Relaxed structures: Fm-3m LiCl(100) on F-43m BeSe(110)

3 cells of LiCl(100) on 2 of BeSe(110), with [011] along [1-10]; the film is strained by +1.4% and −4.4% in the plane and +1.1% along its normal. The learned potential PET-MAD placed the film on the substrate, for up to three pairs of terminations. DFT then relaxed up to 6 Å on each side of the interface, with the rest of the substrate held and the rest of the film rigid, and the same atoms of each slab alone.

The interface (20 Be, 24 Cl, 24 Li and 20 Se atoms), relaxed in r2SCAN+rVV10:
88
Lattice="3.6455 0 0 0 10.311 0 0 0 50.4" pbc="T T F"
Se 0.002 1.208 6.517
Se 0.002 6.363 6.517
Be 1.825 2.209 7.065
Be 1.825 7.365 7.065
Be 0.003 0.011 8.395
Be 0.003 5.167 8.395
Se 1.824 3.871 8.457
Se 1.824 9.027 8.457
Se 0.001 1.28 10.264
Be 1.824 2.573 10.286
Se 0.001 6.436 10.264
Be 1.824 7.729 10.286
Be 0 0 12.086
Se 1.823 3.867 12.086
Be 0 5.155 12.086
Se 1.823 9.022 12.086
Se 0 1.289 13.908
Be 1.823 2.578 13.908
Se 0 6.444 13.908
Be 1.823 7.733 13.908
Be 0 0 15.731
Se 1.823 3.867 15.731
Be 0 5.155 15.731
Se 1.823 9.022 15.731
Se 0 1.289 17.554
Be 1.823 2.578 17.554
Se 0 6.444 17.554
Be 1.823 7.733 17.554
Be 3.644 10.295 19.339
Se 1.822 3.873 19.368
Be 3.645 5.164 19.397
Se 1.821 9.007 19.37
Se 3.643 1.312 21.141
Be 1.821 2.604 21.209
Se 3.644 6.434 21.248
Be 1.821 7.702 21.201
Be 3.643 10.013 22.538
Se 1.82 3.784 23.026
Be 3.643 5.016 23.021
Se 1.82 9.001 23.05
Cl 3.643 5.915 24.957
Li 1.819 7.662 25.368
Li 1.819 3.755 25.63
Cl 3.642 2.212 25.925
Cl 3.642 9.159 26.103
Li 1.819 0.517 26.153
Cl 1.819 4.073 28.318
Li 3.641 2.308 28.416
Cl 1.819 7.394 28.492
Li 3.64 9.115 28.515
Cl 1.819 0.594 28.573
Li 3.641 5.757 28.625
Li 1.819 0.573 31.061
Cl 3.642 2.292 31.061
Li 1.819 4.01 31.061
Cl 3.642 5.729 31.061
Li 1.819 7.447 31.061
Cl 3.642 9.166 31.061
Cl 1.819 0.573 33.63
Li 3.642 2.292 33.63
Cl 1.819 4.01 33.63
Li 3.642 5.729 33.63
Cl 1.819 7.447 33.63
Li 3.642 9.166 33.63
Li 1.819 0.573 36.2
Cl 3.642 2.292 36.2
Li 1.819 4.01 36.2
Cl 3.642 5.729 36.2
Li 1.819 7.447 36.2
Cl 3.642 9.166 36.2
Cl 1.819 0.573 38.769
Li 3.642 2.292 38.769
Cl 1.819 4.01 38.769
Li 3.642 5.729 38.769
Cl 1.819 7.447 38.769
Li 3.642 9.166 38.769
Cl 3.642 2.29 41.31
Cl 3.642 5.727 41.31
Cl 3.642 9.164 41.31
Li 1.826 0.578 41.377
Li 1.826 4.015 41.377
Li 1.826 7.452 41.377
Li 3.643 2.293 43.755
Li 3.643 5.73 43.755
Li 3.643 9.167 43.755
Cl 1.821 0.57 43.935
Cl 1.821 4.007 43.935
Cl 1.821 7.444 43.935

The strained slab of Fm-3m LiCl(100) alone (24 Cl and 24 Li atoms), relaxed in r2SCAN+rVV10:
48
Lattice="3.6455 0 0 0 10.311 0 0 0 32" pbc="T T F"
Cl 0.005 2.287 6.984
Cl 0 5.723 6.985
Cl 3.637 9.162 6.983
Li 1.826 0.577 7.171
Li 1.814 4.014 7.172
Li 1.817 7.445 7.17
Li 0.003 2.296 9.521
Li 3.642 5.733 9.536
Li 3.64 9.173 9.519
Cl 1.82 0.571 9.603
Cl 1.821 4.007 9.604
Cl 1.819 7.445 9.604
Li 1.82 0.572 12.143
Cl 3.643 2.29 12.143
Li 1.82 4.009 12.143
Cl 3.643 5.727 12.143
Li 1.82 7.446 12.143
Cl 3.643 9.164 12.143
Cl 1.82 0.572 14.713
Li 3.643 2.29 14.713
Cl 1.82 4.009 14.713
Li 3.643 5.727 14.713
Cl 1.82 7.446 14.713
Li 3.643 9.164 14.713
Li 1.82 0.572 17.282
Cl 3.643 2.29 17.282
Li 1.82 4.009 17.282
Cl 3.643 5.727 17.282
Li 1.82 7.446 17.282
Cl 3.643 9.164 17.282
Cl 1.82 0.572 19.852
Li 3.643 2.29 19.852
Cl 1.82 4.009 19.852
Li 3.643 5.727 19.852
Cl 1.82 7.446 19.852
Li 3.643 9.164 19.852
Cl 3.643 2.288 22.392
Cl 3.643 5.725 22.392
Cl 3.643 9.162 22.392
Li 1.827 0.577 22.46
Li 1.827 4.014 22.46
Li 1.827 7.451 22.46
Li 3.644 2.291 24.838
Li 3.644 5.728 24.838
Li 3.644 9.165 24.838
Cl 1.822 0.569 25.017
Cl 1.822 4.006 25.017
Cl 1.822 7.443 25.017
